Relaxed point defects in MgAu2F8 (P21/c)

Each is one defect in a periodic cell, named by the atoms that it adds and removes. Nearby atoms may have rearranged, and its site needn't be the most stable one. Unless it was free, the lattice is the bulk crystal's, which may come from another functional.

Au in place of one Mg atom (Au17F64Mg7, charge +1, atomic moments summing to 2 μB), loosely relaxed in r2SCAN:
88
Lattice="0 -11.0859 0 -1.9104 -5.543 -10.0783 10.9882 -5.543 0.0047" pbc="T T T"
F -0.085 -6.696 -10.018
F 5.337 -17.668 -9.859
F -0.204 -12.104 -9.874
F 5.264 -12.088 -9.851
F 2.595 -18.278 -9.6
F 8.036 -18.246 -9.606
F 7.952 -12.835 -9.618
F 2.502 -12.679 -9.629
Au 1.002 -7.203 -8.462
Au 6.479 -18.27 -8.404
Au 0.943 -12.738 -8.437
Au 6.383 -12.744 -8.402
F 3.297 -16.111 -8.174
F 8.819 -16.087 -8.16
F 3.284 -10.511 -8.164
F 0.247 -15.619 -7.968
F 8.585 -10.589 -8.017
F 5.92 -15.528 -7.878
F 0.459 -9.976 -7.853
F 5.918 -10.004 -7.849
F -0.59 -7.217 -7.396
F -0.588 -12.83 -7.291
F 4.879 -12.732 -7.239
F 4.955 -7.227 -7.249
F 2.054 -13.401 -6.983
F 7.577 -18.907 -6.922
F 7.518 -13.353 -6.946
F 2.065 -7.714 -6.931
Au 4.414 -15.51 -6.696
Au -1.056 -9.945 -6.685
Au 4.404 -9.929 -6.68
Au -1.139 -4.433 -6.648
F 2.872 -15.495 -5.479
F 8.383 -15.472 -5.471
F 2.855 -9.883 -5.477
F 5.578 -14.904 -5.259
F 8.394 -9.891 -5.338
F 0.115 -3.855 -5.294
F 5.581 -9.35 -5.238
F 0.096 -9.332 -5.238
Mg 1.817 -13.882 -5.066
Mg 7.285 -13.891 -5.04
Mg 1.793 -8.281 -5.034
Mg 7.261 -8.29 -5.007
F 8.963 -18.318 -4.779
F 3.496 -12.821 -4.836
F 8.982 -12.839 -4.835
F 3.501 -7.267 -4.815
F 0.684 -12.281 -4.735
F 6.222 -12.288 -4.597
F 0.695 -6.699 -4.603
F 6.206 -6.677 -4.594
Au 10.217 -17.738 -3.425
Au 4.674 -12.243 -3.394
Au 10.134 -12.225 -3.389
Au 4.664 -6.661 -3.378
F 1.501 -3.264 -3.151
F 7.011 -14.458 -3.142
F 1.561 -8.819 -3.127
F 7.024 -8.771 -3.09
F 4.123 -14.945 -2.824
F 4.199 -9.441 -2.835
F 9.665 -9.341 -2.783
F 9.666 -14.953 -2.679
F 3.161 -12.169 -2.224
F 8.62 -12.194 -2.22
F 3.159 -6.644 -2.195
F 0.493 -11.581 -2.057
F 8.831 -6.553 -2.104
F 5.794 -11.662 -1.91
F 0.259 -6.083 -1.913
F 5.781 -6.061 -1.9
Au 2.696 -9.428 -1.672
Au 2.599 -3.902 -1.67
Au 8.075 -14.969 -1.612
Au 8.135 -9.434 -1.637
F 1.127 -9.336 -0.455
F 1.043 -3.925 -0.467
F 6.483 -3.895 -0.473
F 6.576 -9.494 -0.445
F 3.814 -10.085 -0.223
F 9.282 -10.067 -0.199
F 3.741 -4.505 -0.215
F 9.164 -15.475 -0.056
Mg 5.542 -11.109 0.002
Mg 0 -5.543 0
Mg 5.446 -5.521 0.003
Au 0 0 0

Au in place of one Mg atom (Au17F64Mg7, charge -1), loosely relaxed in r2SCAN:
88
Lattice="0 -11.0859 0 -1.9104 -5.543 -10.0783 10.9882 -5.543 0.0047" pbc="T T T"
Mg 3.526 -11.064 -10.053
F 5.364 -17.646 -9.898
F -0.208 -12.08 -9.875
F -0.028 -6.745 -9.934
F 5.177 -12.136 -9.846
F 2.673 -18.294 -9.643
F 8.049 -18.254 -9.625
F 7.812 -12.91 -9.648
F 2.48 -12.696 -9.648
Au 0.92 -12.782 -8.453
Au 6.477 -18.316 -8.446
Au 6.319 -12.798 -8.401
Au 1.1 -7.28 -8.447
F 3.307 -16.139 -8.174
F 8.821 -16.118 -8.144
F 3.234 -10.563 -8.128
F 5.925 -15.617 -7.868
F 5.845 -10.007 -7.897
F 0.314 -15.667 -7.774
F 8.641 -10.69 -7.839
F 0.467 -10.07 -7.809
F -0.61 -12.869 -7.313
F -0.463 -7.36 -7.315
F 4.939 -7.272 -7.306
F 4.827 -12.729 -7.176
F 7.537 -18.996 -6.962
F 2.038 -13.463 -7.011
F 7.478 -13.425 -6.955
F 2.184 -7.824 -6.889
Au 4.416 -15.533 -6.693
Au -1.06 -9.971 -6.662
Au 4.382 -9.961 -6.67
Au -1.126 -4.492 -6.498
F 2.881 -15.471 -5.465
F 8.37 -15.452 -5.46
F 2.874 -9.938 -5.408
F 5.576 -14.925 -5.256
F 5.589 -9.349 -5.262
F 8.356 -9.937 -5.221
F 0.097 -9.358 -5.214
Mg 1.806 -13.861 -5.06
F 0.145 -3.833 -5.147
Mg 7.274 -13.855 -5.046
Mg 1.805 -8.314 -5.028
Mg 7.273 -8.31 -5.012
F 8.933 -18.338 -4.925
F 8.981 -12.811 -4.86
F 0.723 -12.234 -4.851
F 3.491 -12.823 -4.812
F 3.503 -7.246 -4.818
F 6.204 -12.231 -4.667
F 0.708 -6.718 -4.613
F 6.198 -6.7 -4.608
Au 10.205 -17.678 -3.574
Au 4.698 -12.211 -3.404
Au 10.137 -12.199 -3.412
Au 4.662 -6.638 -3.381
F 6.889 -14.342 -3.184
F 1.601 -8.745 -3.119
F 7.04 -8.707 -3.062
F 1.541 -3.175 -3.11
F 4.251 -9.443 -2.9
F 4.139 -14.9 -2.766
F 9.536 -14.81 -2.763
F 9.688 -9.301 -2.76
F 8.61 -12.1 -2.265
F 8.766 -6.503 -2.297
F 3.236 -12.167 -2.176
F 0.439 -11.479 -2.235
F 3.153 -6.556 -2.206
F 5.846 -11.61 -1.945
F 0.257 -6.053 -1.929
F 5.771 -6.032 -1.9
Au 2.76 -9.376 -1.674
Au 7.975 -14.891 -1.629
Au 8.158 -9.391 -1.62
Au 2.601 -3.858 -1.627
F 6.598 -9.478 -0.425
F 1.266 -9.265 -0.426
F 1.029 -3.92 -0.448
F 6.404 -3.88 -0.429
F 9.285 -10.095 -0.198
F 3.9 -10.039 -0.229
F 3.713 -4.529 -0.175
F 9.104 -15.43 -0.144
Mg 5.551 -11.11 -0.02
Mg 0 -5.544 0
Au -0.001 0 0
